Relaxed structures from a DFT study of Hf(NMe2)4 adsorbed on 4H-SiC(0001), with one OH on each top Si atom

They can include metastable forms and reference structures, such as a clean host or a free molecule. Learned potentials proposed many of the starting structures, and made any amorphous part.

A slab (C56H48HfN4O12Si48), relaxed in r2SCAN+rVV10 with the first 36 atoms held:
169
Lattice="10.6518 0 0 -5.3259 9.2248 0 0 0 35" pbc="T T F"
H 0 0 5
H 5.326 0 5
H 2.663 1.538 5
H 7.989 1.538 5
H 0 3.075 5
H 5.326 3.075 5
H -2.663 4.613 5
H 2.663 4.613 5
H 0 6.15 5
H 5.326 6.15 5
H -2.663 7.688 5
H 2.663 7.688 5
C 0 0 6.098
C 5.326 0 6.098
C 2.663 1.537 6.098
C 7.989 1.537 6.098
C 0 3.075 6.098
C 5.326 3.075 6.098
C -2.663 4.612 6.098
C 2.663 4.612 6.098
C 0 6.15 6.098
C 5.326 6.15 6.098
C -2.663 7.687 6.098
C 2.663 7.687 6.098
Si 3.551 0 6.729
Si 8.877 0 6.729
Si 0.888 1.537 6.729
Si 6.213 1.537 6.729
Si -1.775 3.075 6.729
Si 3.551 3.075 6.729
Si 0.888 4.612 6.729
Si 6.213 4.612 6.729
Si -1.775 6.15 6.729
Si 3.551 6.15 6.729
Si -4.438 7.687 6.729
Si 0.888 7.687 6.729
C 3.55 0 8.618
C 8.877 0.003 8.615
C 0.887 1.54 8.618
C 6.214 1.534 8.617
C -1.776 3.077 8.619
C 3.553 3.074 8.614
C 0.887 4.612 8.616
C 6.216 4.611 8.619
C -1.776 6.15 8.618
C 3.552 6.151 8.615
C -4.437 7.686 8.617
C 0.886 7.684 8.617
Si 0.002 0 9.241
Si 2.663 1.539 9.244
Si 7.988 1.539 9.248
Si 5.328 3.072 9.245
Si 2.664 4.612 9.239
Si 5.328 6.148 9.245
Si -2.662 7.687 9.249
Si 2.663 7.691 9.24
Si -0.001 9.221 9.248
Si -0.002 3.079 9.25
Si -2.661 4.614 9.253
Si -0.003 6.146 9.251
C 2.663 1.542 11.126
C 7.988 1.543 11.134
C -0.005 3.08 11.138
C 5.33 3.069 11.128
C -2.66 4.617 11.142
C 2.664 4.612 11.114
C -0.004 6.143 11.135
C 5.328 6.146 11.13
C -2.66 7.689 11.136
C 2.662 7.695 11.116
C -5.323 9.223 11.121
C -0.002 9.218 11.132
Si 1.778 6.154 11.746
Si 4.436 7.686 11.747
Si 1.778 0.005 11.759
Si 7.098 0.003 11.764
Si -0.884 1.534 11.755
Si 4.438 1.531 11.761
Si 1.773 3.082 11.758
Si 7.102 3.084 11.773
Si -0.891 4.614 11.802
Si 4.435 4.602 11.751
Si -3.546 6.153 11.771
Si -0.883 7.676 11.782
C -0.877 1.522 13.639
C 1.775 3.091 13.649
C 4.44 4.59 13.638
C 1.795 6.16 13.604
C 4.443 7.68 13.635
C 1.782 0.015 13.653
C 7.101 0.009 13.661
C 4.441 1.525 13.65
C 7.105 3.091 13.675
C -0.89 4.608 13.726
C -3.544 6.16 13.671
C -0.879 7.666 13.675
Si 8.003 1.546 14.241
Si 2.668 4.636 14.243
Si 5.321 6.132 14.219
Si 2.671 7.684 14.241
Si -5.316 9.206 14.24
Si 2.672 1.56 14.254
Si 0.01 3.057 14.271
Si 5.328 3.055 14.266
Si -2.664 4.628 14.322
Si -2.646 7.705 14.265
Si 0.002 9.208 14.276
Si 0.057 6.146 14.353
O 2.744 1.642 15.912
O 8.194 1.612 15.873
O 0.075 2.916 15.932
O 5.369 2.998 15.922
O 2.687 4.722 15.897
O 5.389 6.031 15.87
O 0.316 6.139 15.925
O 2.779 7.692 15.894
O -2.616 7.804 15.925
O -5.245 9.11 15.901
O 0.026 9.191 15.927
O 7.837 4.718 16.02
H -0.66 2.351 16.23
H 1.861 5.2 16.162
H 6.973 5.174 16.184
H 4.593 5.619 16.246
H -3.411 8.264 16.246
H 1.962 2.089 16.276
H 4.59 2.537 16.275
H 1.909 7.487 16.283
H -0.759 8.747 16.284
H 4.625 8.666 16.268
H 7.506 2.028 16.415
H -0.471 5.562 17.122
H 9.274 1.017 17.87
H 5.091 7.156 17.987
H 6.903 0.573 18.057
H 0.788 3.927 18.183
N -0.696 5.415 18.162
H -3.867 7.569 18.23
H -1.794 7.219 18.265
H -0.047 7.422 18.283
H 4.376 4.717 18.363
H 5.787 1.861 18.466
N 7.824 2.405 18.543
H -0.711 2.473 18.609
Hf 7.989 4.433 18.571
H 1.37 5.542 18.593
N 6.317 5.556 18.605
C 5.969 6.957 18.613
C 6.757 1.435 18.72
C 9.116 1.75 18.669
C 0.539 4.84 18.723
C -0.866 6.798 18.657
C 5.215 4.738 19.076
H 5.531 3.698 19.224
H 9.215 1.225 19.631
H 5.731 7.3 19.633
H -0.878 6.814 19.747
H 6.721 1.064 19.756
H 0.412 4.633 19.787
H 4.838 5.093 20.047
N -2.335 4.628 20.589
H -3.212 6.54 20.744
H -1.337 2.799 20.924
C -2.759 5.772 21.371
C -1.705 3.666 21.469
H -1.913 6.231 21.907
H -0.852 4.108 22.008
H 7.156 5.483 22.137
H 8.245 3.304 22.236

A slab (C56H48HfN4O12Si48), relaxed in r2SCAN+rVV10 with the first 36 atoms held:
169
Lattice="10.6518 0 0 -5.3259 9.2248 0 0 0 35" pbc="T T F"
H 0 0 5
H 5.326 0 5
H 2.663 1.538 5
H 7.989 1.538 5
H 0 3.075 5
H 5.326 3.075 5
H -2.663 4.613 5
H 2.663 4.613 5
H 0 6.15 5
H 5.326 6.15 5
H -2.663 7.688 5
H 2.663 7.688 5
C 0 0 6.098
C 5.326 0 6.098
C 2.663 1.537 6.098
C 7.989 1.537 6.098
C 0 3.075 6.098
C 5.326 3.075 6.098
C -2.663 4.612 6.098
C 2.663 4.612 6.098
C 0 6.15 6.098
C 5.326 6.15 6.098
C -2.663 7.687 6.098
C 2.663 7.687 6.098
Si 3.551 0 6.729
Si 8.877 0 6.729
Si 0.888 1.537 6.729
Si 6.213 1.537 6.729
Si -1.775 3.075 6.729
Si 3.551 3.075 6.729
Si 0.888 4.612 6.729
Si 6.213 4.612 6.729
Si -1.775 6.15 6.729
Si 3.551 6.15 6.729
Si -4.438 7.687 6.729
Si 0.888 7.687 6.729
C 3.55 0 8.617
C 8.877 0.002 8.616
C 0.887 1.538 8.618
C 6.214 1.535 8.617
C -1.775 3.077 8.618
C 3.552 3.075 8.615
C 0.887 4.611 8.617
C 6.216 4.611 8.617
C -1.775 6.151 8.618
C 3.552 6.15 8.615
C -4.438 7.687 8.618
C 0.887 7.685 8.617
Si 0 0.001 9.246
Si 2.663 1.539 9.245
Si 7.99 1.539 9.247
Si 5.328 3.072 9.243
Si -2.661 4.615 9.25
Si 2.664 4.612 9.242
Si -0.001 6.147 9.249
Si 5.328 6.148 9.245
Si -2.663 7.688 9.249
Si 2.664 7.689 9.241
Si -0.001 9.221 9.245
Si -0.001 3.075 9.251
C 2.662 1.542 11.127
C 7.99 1.542 11.131
C -0.002 3.074 11.138
C 5.329 3.07 11.125
C -2.659 4.618 11.136
C 2.664 4.614 11.121
C -0.001 6.144 11.134
C 5.33 6.146 11.129
C -2.663 7.69 11.135
C 2.665 7.692 11.12
C -5.325 9.224 11.13
C -0.002 9.218 11.127
Si 1.776 0.006 11.765
Si 7.1 0.003 11.756
Si -0.887 1.534 11.771
Si 4.438 1.531 11.756
Si 1.775 3.081 11.763
Si 7.103 3.083 11.765
Si -0.888 4.61 11.786
Si 4.438 4.605 11.754
Si -3.548 6.153 11.773
Si 1.779 6.155 11.755
Si -0.887 7.679 11.77
Si 4.439 7.683 11.756
C 7.104 0.01 13.643
C 4.442 1.523 13.645
C 4.445 4.594 13.64
C 1.789 6.165 13.633
C 4.446 7.674 13.643
C 1.781 0.018 13.658
C 9.769 1.525 13.669
C 1.78 3.091 13.652
C 7.109 3.094 13.655
C -0.883 4.605 13.693
C -3.543 6.161 13.673
C -0.883 7.672 13.666
Si 5.337 3.057 14.247
Si 2.678 4.633 14.248
Si 2.677 7.702 14.248
Si 2.676 1.56 14.259
Si 7.993 1.55 14.255
Si 0.014 3.061 14.289
Si -2.651 4.626 14.301
Si 0.029 6.144 14.294
Si 5.331 6.131 14.25
Si -2.652 7.706 14.269
Si -5.315 9.205 14.262
Si 0.012 9.211 14.255
O 2.771 1.647 15.913
O 8.033 1.602 15.897
O 0.191 3.003 15.922
O 5.423 2.979 15.9
O 2.776 4.731 15.901
O 5.38 6.045 15.899
O 0.291 6.134 15.895
O -2.573 7.795 15.922
O 2.797 7.797 15.901
O -5.221 9.097 15.914
O 0.1 9.171 15.908
O -2.611 4.663 15.969
H 7.212 1.958 16.271
H 1.975 2.06 16.291
H 4.612 2.615 16.291
H 1.975 5.161 16.253
H 4.556 5.673 16.258
H 1.983 8.142 16.3
H -3.386 8.172 16.298
H 4.62 8.718 16.292
H -0.718 8.839 16.31
H 7.19 4.934 16.365
H -0.568 2.814 16.517
H -0.305 6.119 16.718
H 0.287 1.154 18.079
H 4.737 4.563 18.11
H 5.951 6.829 18.069
H 8.426 0.91 18.181
H 1.531 6.282 18.184
H -1.639 7.961 18.234
H 0.114 8.137 18.31
N -0.576 6.145 18.36
N -1.105 2.688 18.488
H 1.005 2.707 18.493
H 0.934 4.669 18.548
H 5.662 3.144 18.586
C 0.173 2.039 18.719
N 6.744 4.947 18.663
C -0.737 7.554 18.69
C 8.467 1.779 18.849
H 7.488 2.273 18.76
C 5.512 4.203 18.8
Hf -1.909 4.567 18.763
C 0.771 5.731 18.757
C 6.517 6.368 18.888
H -3.184 6.909 18.968
H 0.273 1.708 19.764
H 5.107 4.293 19.82
H 0.965 5.909 19.823
H 5.973 6.548 19.828
H -0.784 7.718 19.777
H 8.559 1.43 19.888
H 0.173 3.837 20.797
N -1.809 4.564 20.798
H 6.889 5.189 21.249
C -0.617 4.12 21.494
C 7.812 4.908 21.753
H -0.827 3.246 22.129
H -0.213 4.905 22.152
H 7.588 4.06 22.418
H -2.534 5.746 22.399

A slab (C56H48HfN4O12Si48), relaxed in r2SCAN+rVV10 with the first 36 atoms held:
169
Lattice="10.6518 0 0 -5.3259 9.2248 0 0 0 35" pbc="T T F"
H 0 0 5
H 5.326 0 5
H 2.663 1.538 5
H 7.989 1.538 5
H 0 3.075 5
H 5.326 3.075 5
H -2.663 4.613 5
H 2.663 4.613 5
H 0 6.15 5
H 5.326 6.15 5
H -2.663 7.688 5
H 2.663 7.688 5
C 0 0 6.098
C 5.326 0 6.098
C 2.663 1.537 6.098
C 7.989 1.537 6.098
C 0 3.075 6.098
C 5.326 3.075 6.098
C -2.663 4.612 6.098
C 2.663 4.612 6.098
C 0 6.15 6.098
C 5.326 6.15 6.098
C -2.663 7.687 6.098
C 2.663 7.687 6.098
Si 3.551 0 6.729
Si 8.877 0 6.729
Si 0.888 1.537 6.729
Si 6.213 1.537 6.729
Si -1.775 3.075 6.729
Si 3.551 3.075 6.729
Si 0.888 4.612 6.729
Si 6.213 4.612 6.729
Si -1.775 6.15 6.729
Si 3.551 6.15 6.729
Si -4.438 7.687 6.729
Si 0.888 7.687 6.729
C 3.551 0.001 8.617
C 8.876 0 8.617
C 0.887 1.536 8.617
C 6.213 1.536 8.617
C -1.775 3.075 8.617
C 3.55 3.076 8.617
C 0.888 4.611 8.617
C 6.214 4.611 8.616
C -1.775 6.15 8.617
C 3.55 6.151 8.617
C -4.438 7.686 8.616
C 0.888 7.686 8.617
Si 2.663 1.54 9.245
Si 7.988 1.538 9.247
Si 0 3.073 9.246
Si 5.326 3.073 9.245
Si -2.663 4.614 9.245
Si 2.663 4.614 9.247
Si 0.001 6.148 9.247
Si 5.326 6.148 9.245
Si -2.662 7.688 9.245
Si 2.662 7.688 9.248
Si 0.001 9.223 9.247
Si 5.326 9.223 9.245
C 2.662 1.542 11.128
C 7.988 1.54 11.131
C 0 3.07 11.13
C 5.326 3.07 11.127
C -2.662 4.616 11.128
C 2.663 4.617 11.131
C 0.001 6.144 11.131
C 5.326 6.145 11.128
C -2.662 7.691 11.127
C 2.662 7.691 11.132
C 0.001 9.219 11.131
C 5.325 9.219 11.127
Si 1.775 0.006 11.759
Si 7.101 0.004 11.77
Si 4.438 1.531 11.761
Si 9.764 1.53 11.763
Si 1.775 3.082 11.766
Si 7.101 3.081 11.761
Si -0.888 4.605 11.765
Si 4.439 4.606 11.763
Si -3.551 6.155 11.761
Si 1.776 6.156 11.77
Si -0.888 7.679 11.765
Si 4.438 7.68 11.764
C 1.78 0.016 13.647
C 7.106 0.014 13.667
C 4.442 1.522 13.651
C 9.769 1.518 13.654
C 1.78 3.092 13.659
C 7.105 3.091 13.652
C -0.883 4.594 13.657
C 4.444 4.596 13.652
C -3.545 6.165 13.651
C 1.78 6.166 13.666
C -0.883 7.668 13.656
C 4.442 7.669 13.655
Si 2.675 1.553 14.258
Si 8 1.558 14.261
Si 0.011 3.053 14.264
Si 5.337 3.056 14.261
Si -2.653 4.631 14.261
Si 2.676 4.631 14.272
Si 0.011 6.128 14.271
Si 5.339 6.13 14.262
Si -2.653 7.706 14.258
Si 2.676 7.704 14.28
Si -5.313 9.202 14.26
Si 0.007 9.206 14.266
O 2.773 1.609 15.909
O 8.102 1.657 15.91
O 0.108 2.97 15.913
O 5.444 2.975 15.911
O -2.562 4.706 15.912
O 2.839 4.684 15.911
O 0.106 6.044 15.918
O 5.45 6.053 15.912
O -2.57 7.788 15.908
O 2.838 7.755 15.921
O -5.206 9.121 15.91
O 0.08 9.144 15.912
H 1.957 1.938 16.317
H 7.31 2.054 16.307
H -0.695 2.602 16.317
H 4.647 2.601 16.32
H 7.29 5.088 16.309
H -0.683 5.645 16.318
H 4.647 5.684 16.317
H -3.375 8.159 16.302
H 4.663 8.71 16.312
H -0.751 8.839 16.309
H 2.106 5.033 16.443
H 2.083 8.038 16.462
H 8.791 0.403 17.886
H -0.782 7.323 17.898
H 2.006 3.148 17.99
H 6.357 1.017 18.067
H 4.118 4.42 18.067
H -2.021 6.123 18.256
H 4.018 8.124 18.637
C -1.414 6.926 18.7
H 0.584 3.776 18.837
C 3.345 8.977 18.762
C 1.672 3.695 18.881
N 2.281 5.008 18.948
N 1.971 8.536 18.914
C 6.391 0.445 19.003
C 3.729 4.908 18.972
H 4.193 5.898 19.039
H -2.107 7.73 19.002
H 5.368 0.112 19.212
H 9.012 0.322 19.642
Hf 1.402 6.713 19.668
H 6.686 1.136 19.808
H 1.938 3.077 19.755
H 4.081 4.323 19.836
N -0.606 6.454 19.803
H -2.008 5.06 20.547
C -1.405 5.918 20.881
H -2.104 6.668 21.282
N 2.093 6.737 21.574
H 2.231 4.647 21.74
H -0.766 5.585 21.701
H 2.107 8.83 21.747
C 2.398 5.547 22.338
C 2.333 7.941 22.34
H 3.448 5.538 22.672
H 3.383 8.013 22.664
H 1.772 5.471 23.24
H 1.712 7.975 23.248

A slab (C56H48HfN4O12Si48), relaxed in r2SCAN+rVV10 with the first 36 atoms held:
169
Lattice="10.6518 0 0 -5.3259 9.2248 0 0 0 35" pbc="T T F"
H 0 0 5
H 5.326 0 5
H 2.663 1.538 5
H 7.989 1.538 5
H 0 3.075 5
H 5.326 3.075 5
H -2.663 4.613 5
H 2.663 4.613 5
H 0 6.15 5
H 5.326 6.15 5
H -2.663 7.688 5
H 2.663 7.688 5
C 0 0 6.098
C 5.326 0 6.098
C 2.663 1.537 6.098
C 7.989 1.537 6.098
C 0 3.075 6.098
C 5.326 3.075 6.098
C -2.663 4.612 6.098
C 2.663 4.612 6.098
C 0 6.15 6.098
C 5.326 6.15 6.098
C -2.663 7.687 6.098
C 2.663 7.687 6.098
Si 3.551 0 6.729
Si 8.877 0 6.729
Si 0.888 1.537 6.729
Si 6.213 1.537 6.729
Si -1.775 3.075 6.729
Si 3.551 3.075 6.729
Si 0.888 4.612 6.729
Si 6.213 4.612 6.729
Si -1.775 6.15 6.729
Si 3.551 6.15 6.729
Si -4.438 7.687 6.729
Si 0.888 7.687 6.729
C 3.551 0.001 8.617
C 8.877 0.001 8.617
C 0.888 1.536 8.617
C 6.214 1.536 8.617
C -1.775 3.076 8.617
C 3.551 3.075 8.616
C 0.888 4.611 8.617
C 6.214 4.612 8.617
C -1.775 6.151 8.617
C 3.551 6.15 8.617
C -4.438 7.686 8.617
C 0.888 7.685 8.617
Si 2.663 1.539 9.246
Si 7.99 1.539 9.246
Si 0 3.073 9.248
Si 5.327 3.073 9.245
Si -2.662 4.614 9.246
Si 2.663 4.613 9.246
Si 0 6.147 9.246
Si 5.326 6.148 9.246
Si -2.663 7.689 9.246
Si 2.664 7.688 9.246
Si -5.326 9.223 9.248
Si 0 9.222 9.245
C 2.664 1.542 11.129
C 7.991 1.541 11.129
C 0 3.07 11.133
C 5.327 3.071 11.127
C -2.662 4.617 11.13
C 2.663 4.615 11.129
C 0 6.144 11.129
C 5.326 6.146 11.129
C -2.663 7.692 11.129
C 2.664 7.691 11.129
C 0 9.219 11.126
C 5.327 9.221 11.133
Si 1.777 0.007 11.766
Si 7.102 0.006 11.761
Si 4.44 1.531 11.76
Si 9.765 1.532 11.77
Si 1.776 3.08 11.768
Si 7.102 3.08 11.762
Si -0.887 4.605 11.768
Si 4.439 4.605 11.763
Si -3.551 6.156 11.763
Si 1.776 6.154 11.762
Si -0.888 7.68 11.763
Si 4.439 7.681 11.766
C 7.106 0.015 13.649
C 4.447 1.521 13.647
C 1.783 0.017 13.658
C 9.77 1.521 13.666
C 1.78 3.09 13.662
C 7.108 3.089 13.652
C -0.883 4.595 13.662
C 4.445 4.594 13.655
C -3.547 6.167 13.654
C 1.781 6.163 13.65
C -0.883 7.67 13.655
C 4.444 7.671 13.661
Si 2.68 1.558 14.266
Si 7.999 1.553 14.268
Si 0.012 3.055 14.284
Si 5.34 3.053 14.259
Si -2.655 4.63 14.26
Si 2.676 4.63 14.264
Si 0.013 6.131 14.262
Si 5.337 6.129 14.264
Si -2.651 7.705 14.266
Si 2.671 7.704 14.258
Si -5.311 9.207 14.268
Si 0.013 9.205 14.257
O 2.866 1.614 15.9
O 8.079 1.616 15.917
O 0.144 3.007 15.925
O 5.434 2.969 15.911
O -2.58 4.704 15.91
O 2.789 4.718 15.913
O 5.432 6.044 15.916
O 0.123 6.068 15.912
O -2.556 7.771 15.918
O 2.749 7.774 15.905
O -5.18 9.136 15.916
O 0.118 9.12 15.908
H 7.27 1.98 16.311
H 4.635 2.568 16.293
H 1.985 5.076 16.321
H 7.268 5.086 16.301
H 4.637 5.646 16.307
H -0.671 5.703 16.332
H -3.355 8.146 16.323
H 1.945 8.147 16.3
H -0.683 8.749 16.311
H -0.625 2.695 16.427
H 4.688 8.773 16.357
H 2.119 1.849 16.473
H 4.115 0.972 17.951
H -1.405 4.661 17.97
H 4.378 7.447 18.026
H 3.498 3.447 18.198
H 3.596 9.029 18.158
H 7.708 2.781 18.43
H 0.302 4.508 18.395
H -2.354 8.998 18.567
C -0.713 4.306 18.743
C 4.119 8.254 18.726
C 3.426 0.746 18.774
N 2.408 1.767 18.915
N -0.901 2.891 18.993
C 2.998 3.081 19.107
C 8.361 2.593 19.295
H 2.231 3.819 19.371
H 3.401 7.832 19.45
N 5.292 8.792 19.374
H 6.377 6.977 19.452
Hf 0.495 1.522 19.58
H 8.233 1.542 19.579
H -0.896 4.906 19.648
H 4.036 0.654 19.688
H 3.737 3.076 19.923
H 7.982 3.207 20.127
C 6.007 7.773 20.116
H -3.778 8.199 20.631
H 5.371 7.3 20.88
H 2.682 1.068 21.637
N 0.741 1.874 21.573
H -1.14 2.757 21.881
C 1.925 1.483 22.308
C -0.25 2.465 22.444
H 2.38 2.341 22.828
H 0.135 3.366 22.945
H 1.702 0.724 23.073
H -0.569 1.768 23.235

A slab (C56H48HfN4O12Si48), relaxed in r2SCAN+rVV10 with the first 36 atoms held:
169
Lattice="10.6518 0 0 -5.3259 9.2248 0 0 0 35" pbc="T T F"
H 0 0 5
H 5.326 0 5
H 2.663 1.538 5
H 7.989 1.538 5
H 0 3.075 5
H 5.326 3.075 5
H -2.663 4.613 5
H 2.663 4.613 5
H 0 6.15 5
H 5.326 6.15 5
H -2.663 7.688 5
H 2.663 7.688 5
C 0 0 6.098
C 5.326 0 6.098
C 2.663 1.537 6.098
C 7.989 1.537 6.098
C 0 3.075 6.098
C 5.326 3.075 6.098
C -2.663 4.612 6.098
C 2.663 4.612 6.098
C 0 6.15 6.098
C 5.326 6.15 6.098
C -2.663 7.687 6.098
C 2.663 7.687 6.098
Si 3.551 0 6.729
Si 8.877 0 6.729
Si 0.888 1.537 6.729
Si 6.213 1.537 6.729
Si -1.775 3.075 6.729
Si 3.551 3.075 6.729
Si 0.888 4.612 6.729
Si 6.213 4.612 6.729
Si -1.775 6.15 6.729
Si 3.551 6.15 6.729
Si -4.438 7.687 6.729
Si 0.888 7.687 6.729
C 8.877 0.004 8.615
C 0.887 1.54 8.616
C 6.213 1.535 8.617
C -1.776 3.079 8.619
C 3.553 3.075 8.615
C 0.887 4.612 8.617
C 6.217 4.612 8.619
C -1.776 6.151 8.619
C 3.555 6.15 8.615
C -4.438 7.687 8.618
C 0.887 7.684 8.615
C -1.778 9.223 8.618
Si 0 0.002 9.243
Si 2.663 1.539 9.242
Si 7.988 1.543 9.248
Si -0.002 3.077 9.25
Si 5.33 3.073 9.245
Si 2.664 4.613 9.239
Si -0.002 6.147 9.249
Si 5.332 6.148 9.25
Si 2.664 7.689 9.236
Si -0.003 9.221 9.242
Si -2.662 4.616 9.256
Si -2.665 7.685 9.254
C 0.001 0.002 11.124
C 2.662 1.542 11.122
C 7.987 1.547 11.134
C -0.004 3.076 11.136
C 5.331 3.072 11.127
C -2.659 4.62 11.144
C 2.664 4.614 11.117
C -0.002 6.144 11.133
C 5.334 6.145 11.137
C -2.667 7.684 11.145
C 2.666 7.691 11.111
C -0.005 9.218 11.122
Si 7.098 0.001 11.742
Si 1.779 6.156 11.745
Si 4.44 7.686 11.748
Si 1.775 0.007 11.759
Si 4.439 1.534 11.751
Si 9.764 1.536 11.765
Si 1.774 3.082 11.755
Si 7.105 3.094 11.783
Si -0.891 4.61 11.795
Si 4.437 4.605 11.753
Si -3.545 6.143 11.805
Si -0.889 7.678 11.768
C 1.778 0.021 13.649
C 7.098 0.004 13.622
C 4.443 1.526 13.639
C 1.78 3.09 13.643
C 4.441 4.595 13.638
C 1.791 6.166 13.623
C 4.445 7.681 13.629
C 9.764 1.527 13.662
C 7.109 3.106 13.679
C -0.88 4.605 13.696
C -3.54 6.145 13.728
C -0.887 7.67 13.666
Si 7.981 1.547 14.226
Si 2.675 1.561 14.244
Si 5.336 3.063 14.248
Si 2.673 4.631 14.236
Si 2.677 7.705 14.231
Si 0.01 9.212 14.237
Si 5.333 9.21 14.25
Si 0.014 3.061 14.28
Si 0.032 6.138 14.273
Si 5.319 6.136 14.253
Si -2.659 7.707 14.269
Si -2.628 4.612 14.44
O 7.97 1.554 15.863
O 2.765 1.655 15.904
O 0.2 2.967 15.915
O 5.358 2.976 15.913
O 2.743 4.736 15.897
O 0.311 6.14 15.886
O 5.213 6.091 15.897
O 2.786 7.792 15.888
O -2.602 7.856 15.921
O -5.224 9.108 15.907
O 0.09 9.191 15.895
O -2.513 4.587 16.061
H 7.114 1.855 16.204
H 4.533 2.574 16.241
H 1.932 5.176 16.221
H 4.326 5.778 16.164
H -3.395 8.323 16.238
H 1.965 2.084 16.26
H 1.971 8.141 16.279
H 4.645 8.667 16.276
H -0.746 8.882 16.279
H -0.547 2.664 16.485
H -0.35 6.001 16.619
H 6.033 4.698 17.136
H 8.585 0.581 17.88
H -3.803 6.755 17.892
H -0.079 7.915 17.949
N 6.28 4.744 18.129
H -1.84 7.8 18.081
Hf -2.119 4.391 18.169
N -1.261 2.502 18.268
N -0.805 5.977 18.31
H 0.24 1.035 18.397
H 7.393 1.777 18.359
H 0.846 2.678 18.371
H 1.308 5.981 18.399
H 5.175 6.545 18.392
C 8.425 1.444 18.534
C 6.19 6.162 18.531
C -0.903 7.416 18.475
H 5.411 2.885 18.612
H 4.292 4.258 18.655
C 0.037 2.054 18.752
H 0.56 4.446 18.837
C 5.314 3.936 18.883
C 0.445 5.528 18.911
H -0.815 7.704 19.532
H 8.485 1.107 19.578
H 6.482 6.257 19.575
H 0.088 2.048 19.851
H 5.502 4.051 19.949
H 0.498 5.794 19.975
N -2.392 4.468 20.264
H 7.438 2.531 20.518
H -1.873 6.489 20.563
C 7.786 3.382 21.099
C -2.202 5.617 21.121
H 6.944 3.7 21.739
H -3.132 5.894 21.652
H 8.569 3.018 21.785
H -1.456 5.418 21.909
